Relaxed structures: F-43m ScAuSn(110) on F-43m BP(110)

1 cell of ScAuSn(110) on 2 of BP(110), with [1-10] along [001]; the film is strained by −0.7% and −0.7% in the plane and +0.7% along its normal. The learned potential PET-MAD placed the film on the substrate, for up to three pairs of terminations. DFT then relaxed up to 6 Å on each side of the interface, with the rest of the substrate held and the rest of the film rigid, and the same atoms of each slab alone.

The interface (10 Au, 28 B, 28 P, 10 Sc and 10 Sn atoms), relaxed in r2SCAN+rVV10:
86
Lattice="0 4.527 0 -6.4021 0 0 0 0 57.6" pbc="T T F"
P -3.201 1.087 6.844
P 0 1.087 6.844
B -4.801 2.029 7.315
B -1.599 2.029 7.315
B -3.201 0.004 8.562
B 0 0.004 8.562
P -4.801 3.427 8.585
P -1.6 3.427 8.585
P -6.401 1.128 10.182
P -3.2 1.128 10.182
B -4.801 2.262 10.195
B -1.599 2.262 10.195
B -3.201 0 11.789
B 0 0 11.789
P -4.802 3.395 11.789
P -1.601 3.395 11.789
P -3.201 1.132 13.389
P 0 1.132 13.389
B -4.802 2.264 13.389
B -1.601 2.264 13.389
B -3.201 0 14.99
B 0 0 14.99
P -4.802 3.395 14.99
P -1.601 3.395 14.99
P -3.201 1.132 16.59
P 0 1.132 16.59
B -4.802 2.264 16.59
B -1.601 2.264 16.59
B -3.201 0 18.191
B 0 0 18.191
P -4.802 3.395 18.191
P -1.601 3.395 18.191
P -3.201 1.132 19.791
P 0 1.132 19.791
B -4.802 2.264 19.791
B -1.601 2.264 19.791
B -3.201 0 21.392
B 0 0 21.392
P -4.802 3.395 21.392
P -1.601 3.395 21.392
P -3.2 1.126 23.004
P -0.001 1.126 22.994
B -4.799 2.258 22.989
B -1.603 2.257 22.993
P -4.799 3.384 24.588
P -1.604 3.385 24.599
B -6.4 4.506 24.587
B -3.203 4.52 24.619
P -6.376 1.111 26.18
P -3.212 1.132 26.246
B -1.585 2.202 26.188
B -4.819 2.259 26.174
P -1.578 3.456 27.653
B -6.378 0.009 27.778
P -4.816 3.319 27.836
B -3.22 4.412 27.764
Sc -4.082 1.363 29.611
Sn -0.679 1.156 29.827
Au -2.286 3.478 29.962
Au -5.465 1.187 32.104
Sn -3.891 3.454 32.122
Sc -0.674 3.449 32.156
Sc -3.898 1.187 34.407
Sn -0.679 1.187 34.406
Au -2.29 3.451 34.407
Au -5.492 1.187 36.703
Sn -3.88 3.45 36.703
Sc -0.697 3.451 36.704
Sc -3.898 1.187 39
Sn -0.679 1.187 39
Au -2.29 3.451 39
Au -5.492 1.187 41.296
Sn -3.88 3.45 41.296
Sc -0.697 3.451 41.297
Sc -3.898 1.187 43.594
Sn -0.679 1.187 43.593
Au -2.29 3.451 43.593
Au -5.492 1.187 45.89
Sn -3.88 3.45 45.889
Sc -0.697 3.451 45.89
Sc -3.895 1.188 48.2
Sn -0.703 1.189 48.187
Au -2.329 3.452 48.178
Au -5.368 1.189 50.43
Sc -0.642 3.455 50.382
Sn -3.747 3.452 50.722

The strained slab of F-43m ScAuSn(110) alone (10 Au, 10 Sc and 10 Sn atoms), relaxed in r2SCAN+rVV10:
30
Lattice="0 4.527 0 -6.4021 0 0 0 0 34.56" pbc="T T F"
Sn -0.46 0.997 6.721
Sc -3.764 0.997 7.054
Au -2.113 3.26 7.07
Sn -3.851 3.26 9.241
Sc -0.635 3.259 9.244
Au -5.434 0.996 9.261
Sc -3.852 0.996 11.539
Sn -0.633 0.996 11.538
Au -2.244 3.259 11.538
Au -5.445 0.996 13.835
Sn -3.834 3.259 13.835
Sc -0.651 3.26 13.835
Sc -3.852 0.996 16.132
Sn -0.633 0.996 16.131
Au -2.244 3.259 16.132
Au -5.445 0.996 18.428
Sn -3.834 3.259 18.428
Sc -0.651 3.26 18.429
Sc -3.852 0.996 20.725
Sn -0.633 0.996 20.724
Au -2.244 3.259 20.725
Au -5.445 0.996 23.021
Sn -3.834 3.259 23.021
Sc -0.651 3.26 23.022
Sc -3.848 0.997 25.332
Sn -0.656 0.998 25.319
Au -2.282 3.261 25.31
Sc -0.595 3.263 27.514
Au -5.322 0.998 27.561
Sn -3.7 3.261 27.854
